Relaxed point defects in HfNi (Pmma)

Each is one defect in a periodic cell, named by the atoms that it adds and removes. Nearby atoms may have rearranged, and its site needn't be the most stable one. Unless it was free, the lattice is the bulk crystal's, which may come from another functional.

One Hf vacancy (Hf23Ni24), relaxed in r2SCAN:
47
Lattice="0 0 -9.6896 8.4694 0 4.8448 0 -9.3001 -4.8448" pbc="T T T"
Ni 5.087 -7.935 -10.541
Ni 1.059 -7.438 -10.506
Ni 1.059 -4.278 -10.539
Ni 3.161 -4.305 -8.882
Ni 2.966 -7.514 -8.741
Hf 1.059 -2.339 -8.64
Hf 5.111 -6.14 -8.507
Ni 6.971 -7.766 -8.424
Hf 1.059 -5.693 -8.356
Ni 1.059 -7.598 -6.549
Hf 2.848 0 -6.351
Hf 7.496 -6.039 -6.251
Hf 3.09 -3.261 -6.251
Hf 3.336 -6.415 -6.115
Hf 7.251 -2.885 -6.115
Ni 5.293 -4.65 -5.78
Ni 5.499 -7.935 -5.697
Ni 1.059 -5.022 -5.694
Ni 1.059 -1.862 -5.661
Ni 5.087 -1.365 -5.697
Ni 3.161 -4.995 -4.037
Ni 7.426 -4.305 -4.037
Ni 7.621 -7.514 -3.896
Ni 2.966 -1.786 -3.896
Hf 1.059 -6.961 -3.795
Hf 5.476 -6.14 -3.662
Hf 5.111 -3.16 -3.662
Ni 3.616 -7.766 -3.579
Ni 6.971 -1.534 -3.579
Hf 1.059 0 -3.648
Hf 1.059 -3.608 -3.511
Hf 4.823 0 -3.346
Ni 1.059 -1.703 -1.704
Hf 7.739 0 -1.507
Hf 3.09 -6.039 -1.406
Hf 7.496 -3.261 -1.406
Hf 7.251 -6.415 -1.27
Hf 3.336 -2.885 -1.27
Ni 5.293 -4.65 -0.935
Ni 5.499 -1.365 -0.852
Hf 2.873 0 -0.663
Ni 7.426 -4.995 0.808
Ni 7.621 -1.786 0.948
Hf 5.476 -3.16 1.182
Ni 3.616 -1.534 1.266
Hf 5.763 0 1.499
Hf 7.713 0 4.182

One Ni vacancy (Hf24Ni23), relaxed in r2SCAN:
47
Lattice="0 0 -9.6896 8.4694 0 4.8448 0 -9.3001 -4.8448" pbc="T T T"
Hf 3.126 -9.281 -10.937
Hf 3.126 -6.22 -10.937
Ni 5.337 -7.75 -10.531
Ni 1.059 -4.596 -10.55
Ni 3.199 -7.75 -8.833
Ni 7.458 -7.75 -8.769
Ni 3.181 -4.669 -8.835
Hf 1.059 -9.259 -8.478
Hf 1.059 -6.242 -8.478
Hf 5.328 -6.198 -8.375
Hf 1.059 -3.147 -8.373
Hf 1.059 -0.046 -8.44
Hf 7.461 -9.281 -6.092
Hf 3.126 -6.187 -6.132
Hf 7.461 -6.22 -6.092
Hf 3.247 -3.073 -6.14
Hf 7.34 -3.128 -6.14
Ni 1.059 -7.75 -5.683
Ni 5.25 -7.75 -5.686
Ni 5.306 -4.782 -5.699
Ni 1.059 -4.521 -5.707
Ni 1.059 -1.604 -5.705
Ni 5.281 -1.419 -5.699
Ni 7.388 -7.75 -3.989
Ni 7.406 -4.669 -3.99
Ni 3.177 -4.609 -4.009
Ni 7.409 -1.592 -4.009
Ni 3.181 -1.531 -3.99
Ni 3.129 -7.75 -3.924
Hf 1.059 -6.154 -3.595
Hf 5.293 -3.1 -3.615
Hf 5.259 -6.198 -3.53
Hf 1.059 -3.053 -3.528
Hf 5.328 -0.003 -3.53
Hf 7.461 -6.187 -1.287
Hf 3.247 -3.128 -1.296
Hf 7.34 -3.073 -1.296
Hf 3.126 -0.013 -1.287
Ni 5.281 -4.782 -0.854
Ni 1.059 -1.679 -0.862
Ni 5.306 -1.419 -0.854
Ni 7.409 -4.609 0.836
Ni 3.177 -1.592 0.836
Ni 7.406 -1.531 0.854
Hf 5.293 -3.1 1.23
Hf 5.259 -0.003 1.315
Hf 7.461 -0.013 3.558
